Relaxed surfaces of MnBrCl (Pmmn)

Miller indices refer to the conventional cell with roughly a = 3.9 Å, b = 4.0 Å, c = 10.9 Å. A slab's termination, or an adsorbate's site, needn't be the most stable one. Unless it was free, the lattice is the bulk crystal's, which may come from another functional.

A (102) slab (16 Br, 16 Cl and 16 Mn atoms), relaxed in r2SCAN+rVV10 with the first 16 atoms held:
48
Lattice="7.8973 0 0 0.0065 13.2755 0 0 0 26.8721" pbc="T T F"
Mn 0.986 10.462 11.189
Mn 4.935 10.462 11.189
Mn 2.956 2.349 12.528
Mn 6.904 2.349 12.528
Cl 2.954 0.136 13.33
Cl 6.903 0.136 13.33
Br 0.982 3.581 13.421
Br 4.93 3.581 13.421
Br 2.957 6.94 13.451
Br 6.906 6.94 13.451
Cl 0.985 10.384 13.542
Cl 4.933 10.384 13.542
Mn 0.983 8.172 14.345
Mn 4.932 8.172 14.345
Mn 2.953 0.059 15.683
Mn 6.901 0.059 15.683
Cl 0.741 2.278 7.208
Cl 4.689 2.278 7.208
Br 2.719 12.215 7.167
Br 6.667 12.215 7.167
Mn 0.73 0.084 8.196
Mn 4.679 0.084 8.196
Mn 3.813 3.917 8.689
Mn 7.761 3.917 8.689
Br 1.835 5.482 8.82
Br 5.784 5.482 8.82
Cl 2.936 2.274 10.192
Cl 6.885 2.274 10.192
Br 2.961 9.256 10.241
Br 6.909 9.256 10.241
Cl 0.931 12.698 10.467
Cl 4.879 12.698 10.467
Cl 3.015 11.098 16.405
Cl 6.963 11.098 16.405
Br 0.978 1.265 16.631
Br 4.927 1.265 16.632
Cl 1.003 8.247 16.68
Cl 4.951 8.247 16.68
Br 2.104 5.039 18.052
Br 6.053 5.039 18.052
Mn 0.126 6.603 18.183
Mn 4.075 6.603 18.183
Mn 3.209 10.437 18.676
Mn 7.157 10.437 18.676
Cl 3.198 8.243 19.664
Cl 7.147 8.243 19.664
Br 1.227 11.581 19.705
Br 5.175 11.581 19.705

A (101) slab (16 Br, 16 Cl and 16 Mn atoms), relaxed in r2SCAN+rVV10 with the first 20 atoms held:
48
Lattice="7.8973 0 0 3.9519 11.4296 0 0 0 27.9007" pbc="T T F"
Br 6.906 9.723 11.668
Br 10.855 9.723 11.668
Mn 2.956 5.056 12.048
Mn 6.904 5.056 12.048
Mn 4.932 11.154 12.187
Mn 8.88 11.154 12.187
Br 4.93 6.486 12.567
Br 8.879 6.486 12.567
Cl 2.954 3.151 13.431
Cl 6.903 3.151 13.431
Cl 0.978 0.299 14.47
Cl 4.927 0.299 14.47
Br 2.954 8.393 15.333
Br 6.903 8.393 15.333
Mn 2.953 3.726 15.713
Mn 6.901 3.726 15.713
Mn 4.929 9.824 15.852
Mn 8.877 9.824 15.852
Br 4.927 5.156 16.232
Br 8.876 5.156 16.232
Cl 4.639 3.124 6.98
Cl 8.587 3.124 6.98
Br 5.884 6.671 7.233
Br 9.832 6.671 7.233
Mn 3.919 5.226 7.843
Mn 7.868 5.226 7.843
Br 6.645 11.284 7.905
Br 10.593 11.284 7.905
Mn 0.713 1.279 8.485
Mn 4.662 1.279 8.485
Cl 2.91 4.358 9.822
Cl 6.858 4.358 9.822
Cl 0.908 1.626 10.815
Cl 4.857 1.626 10.815
Cl 3.024 1.824 17.085
Cl 6.973 1.824 17.085
Cl 4.975 10.522 18.079
Cl 8.924 10.522 18.079
Mn 3.219 2.171 19.416
Mn 7.168 2.171 19.416
Br 5.188 3.595 19.995
Br 9.137 3.595 19.995
Mn 3.965 9.653 20.058
Mn 7.914 9.653 20.058
Br 5.949 8.208 20.668
Br 9.898 8.208 20.668
Cl 3.242 0.326 20.921
Cl 7.191 0.326 20.921

A (100) slab (16 Br, 16 Cl and 16 Mn atoms), relaxed in r2SCAN+rVV10 with the first 24 atoms held:
48
Lattice="7.8973 0 0 0 10.7441 0 0 0 27.9258" pbc="T T F"
Cl 0.982 4.209 11.039
Cl 4.93 4.209 11.039
Mn 2.956 7.854 11.039
Mn 6.904 7.854 11.039
Br 0.982 9.376 11.039
Br 4.93 9.376 11.039
Br 2.954 1.368 12.988
Br 6.903 1.368 12.988
Mn 0.98 2.89 12.988
Mn 4.929 2.89 12.988
Cl 2.954 6.535 12.988
Cl 6.903 6.535 12.988
Cl 0.978 4.209 14.938
Cl 4.927 4.209 14.938
Mn 2.953 7.854 14.938
Mn 6.901 7.854 14.938
Br 0.978 9.376 14.938
Br 4.927 9.376 14.938
Br 2.951 1.368 16.887
Br 6.9 1.368 16.887
Mn 0.977 2.89 16.887
Mn 4.925 2.89 16.887
Cl 2.951 6.535 16.887
Cl 6.9 6.535 16.887
Br 3.857 7.463 5.839
Br 7.805 7.489 5.858
Cl 1.23 4.171 7.01
Cl 5.201 4.158 7.002
Mn 5.818 6.443 7.031
Mn 1.867 6.451 7.036
Br 3.128 1.436 8.98
Br 7.077 1.431 8.992
Mn 1.156 2.968 9.037
Mn 5.108 2.968 9.037
Cl 2.973 6.463 9.158
Cl 6.91 6.461 9.161
Cl 0.959 4.281 18.768
Cl 4.92 4.283 18.765
Mn 2.776 7.776 18.889
Mn 6.722 7.776 18.889
Br 0.804 9.308 18.945
Br 4.753 9.313 18.934
Mn 2.065 4.293 20.89
Mn 6.012 4.301 20.895
Cl 2.703 6.573 20.916
Cl 6.629 6.586 20.924
Br 0.075 3.282 22.086
Br 4.025 3.255 22.067
